Relaxed surfaces of AgMg2InS4 (Pmn21)

Miller indices refer to the conventional cell with roughly a = 8.1 Å, b = 7.0 Å, c = 6.6 Å. A slab's termination, or an adsorbate's site, needn't be the most stable one. Unless it was free, the lattice is the bulk crystal's, which may come from another functional.

A (110) slab with CO added as an adsorbate (Ag4CIn4Mg8OS16), relaxed in r2SCAN with the first 16 atoms held:
34
Lattice="6.6226 0 0 0 10.7617 0 0 0 24.133" pbc="T T F"
S 2.609 10.093 5.871
S 5.738 7.453 6.29
Ag 0.271 9.629 6.489
Mg 3.512 8.105 6.776
S 2.462 3.14 7.245
In 3.232 0.841 7.661
S 5.744 0.773 7.809
Mg 0.183 2.906 7.841
S 2.436 6.794 8.493
In 6.575 6.879 8.49
Mg 3.278 4.567 9.044
S 5.726 4.612 9.089
S 2.395 0.066 9.895
Mg 6.562 10.65 9.954
Ag 3.284 8.451 10.273
S 5.85 8.352 10.365
S 2.546 3.785 11.271
Ag 6.602 3.72 11.363
S 5.715 1.339 11.735
Mg 3.257 1.475 11.694
S 2.421 7.572 12.55
Mg 6.589 7.604 12.588
In 3.253 5.298 13.114
S 5.74 5.378 13.138
S 2.429 0.603 13.84
In 6.534 0.554 13.964
Mg 3.409 9.167 14.053
S 5.783 9.017 14.41
Mg 0.206 4.045 14.825
Ag 3.557 2.531 15.118
S 2.423 4.73 15.331
S 5.904 2.076 15.75
C 2.499 8.499 16.113
O 2.069 8.226 17.11

A (110) slab with CO added as an adsorbate (Ag4CIn4Mg8OS16), relaxed in r2SCAN with the first 16 atoms held:
34
Lattice="6.6226 0 0 0 10.7617 0 0 0 24.133" pbc="T T F"
S 2.609 10.093 5.871
S 5.738 7.453 6.29
Ag 0.271 9.629 6.489
Mg 3.512 8.105 6.776
S 2.462 3.14 7.245
In 3.232 0.841 7.661
S 5.744 0.773 7.809
Mg 0.183 2.906 7.841
S 2.436 6.794 8.493
In 6.575 6.879 8.49
Mg 3.278 4.567 9.044
S 5.726 4.612 9.089
S 2.395 0.066 9.895
Mg 6.562 10.65 9.954
Ag 3.284 8.451 10.273
S 5.85 8.352 10.365
S 2.54 3.805 11.265
Ag 6.599 3.689 11.353
S 5.706 1.318 11.743
Mg 3.251 1.512 11.676
S 2.412 7.543 12.546
Mg 6.586 7.575 12.584
In 3.266 5.275 13.137
S 5.752 5.344 13.134
S 2.452 0.637 13.831
Mg 3.511 9.266 13.753
In 6.564 0.565 13.973
S 5.782 9.017 14.382
Mg 0.111 4.164 15.03
Ag 3.617 2.545 15.164
S 2.433 4.704 15.345
S 5.939 2.042 15.784
C 5.722 5.434 16.735
O 5.28 6.054 17.558
